Relaxed structures from a DFT study of the aqueous cleavage of the Si-H bond of SiF3-H by water; 3 further explicit waters

They can include metastable forms and fragments. Learned potentials proposed many of the starting structures.

The reactants' complex (3 F, 9 H, 4 O and 1 Si atoms, singlet), relaxed in B3LYP-D4 in a continuum of water:
17
pbc="F F F"
F 0.976 -0.442 3.748
Si 0.906 -0.283 2.165
F 1.792 -1.452 1.552
F 1.636 1.085 1.815
H -0.464 -0.314 1.688
O 1.394 0.002 -1.543
O -2.271 0.266 -0.356
O -0.562 -1.818 -0.92
O -0.237 2.068 -0.781
H 0.455 1.399 -1.006
H 0.772 -0.741 -1.342
H -1.605 0.986 -0.491
H -2.96 0.431 -1.018
H -0.885 -2.323 -1.681
H 2.229 -0.23 -1.109
H 0.083 2.506 0.022
H -1.26 -1.14 -0.744

The products' complex (3 F, 9 H, 4 O and 1 Si atoms, singlet), relaxed in B3LYP-D4 in a continuum of water:
17
pbc="F F F"
F 2.538 0.693 -0.395
Si 1.128 1.313 0.331
F -0.267 1.958 1.023
F 1.929 2.704 0.657
H 0.803 -2.368 -1.664
O 1.087 0.067 1.454
O -1.343 -1.203 1.303
O 0.274 1.149 -1.123
O -1.954 -0.088 -0.84
H 1.811 -0.571 1.368
H -0.46 -0.792 1.493
H -1.921 -0.943 2.039
H 0.792 0.77 -1.85
H -1.091 0.442 -1.037
H 0.509 -1.776 -1.287
H -2.064 -0.748 -1.549
H -1.77 -0.607 0.076

An intermediate (3 F, 9 H, 4 O and 1 Si atoms, singlet), relaxed in B3LYP-D4 in a continuum of water:
17
pbc="F F F"
F -1.57 0.264 0.86
Si -0.264 -0.09 1.938
F 0.426 1.362 1.538
F 1.032 -0.421 3.002
H -1.226 -0.176 3.05
O 0.188 -1.359 0.917
O 1.644 1.525 -1.075
O 0.478 -0.709 -1.588
O -1.939 0.082 -1.825
H 1.358 1.658 -0.151
H 0.949 -1.867 1.238
H 2.614 1.486 -1.039
H 1.001 0.168 -1.473
H -0.486 -0.432 -1.825
H 0.396 -1.07 -0.641
H -2.016 0.173 -0.849
H -2.586 -0.595 -2.077

An intermediate (3 F, 9 H, 4 O and 1 Si atoms, singlet), relaxed in B3LYP-D4 in a continuum of water:
17
pbc="F F F"
F 1.795 2.346 -0.802
Si 1.841 0.884 -1.662
F 3.386 0.618 -1.183
F 1.783 -0.634 -2.416
H 1.575 1.575 -2.934
O -1.966 -0.956 1.794
O 0.612 0.311 -0.592
O -0.594 1.403 1.339
O -0.58 -1.906 -0.407
H -2.934 -0.896 1.74
H -1.791 -1.431 2.623
H 0.174 -0.629 -0.622
H 0.191 0.851 0.187
H -0.03 1.638 2.092
H -1.119 0.618 1.632
H -1.176 -2.111 -1.145
H -1.166 -1.68 0.355

An intermediate (3 F, 9 H, 4 O and 1 Si atoms, singlet), relaxed in B3LYP-D4 in a continuum of water:
17
pbc="F F F"
F 2.524 -0.514 1.906
Si 1.705 -0.549 0.443
F 2.292 -2.056 -0.01
F 0.319 -1.197 1.113
H 2.704 0.236 -0.32
O 0.884 1.166 0.893
O 0.639 -0.523 -1.224
O -1.7 1.433 0.73
O -2.026 -0.679 -1.026
H 1.273 1.931 0.439
H -2.153 1.273 1.572
H -2.534 -0.558 -1.844
H 0.853 0.192 -1.845
H -1.964 0.687 0.143
H -0.126 1.271 0.857
H -2.333 -1.523 -0.655
H -0.357 -0.589 -1.172
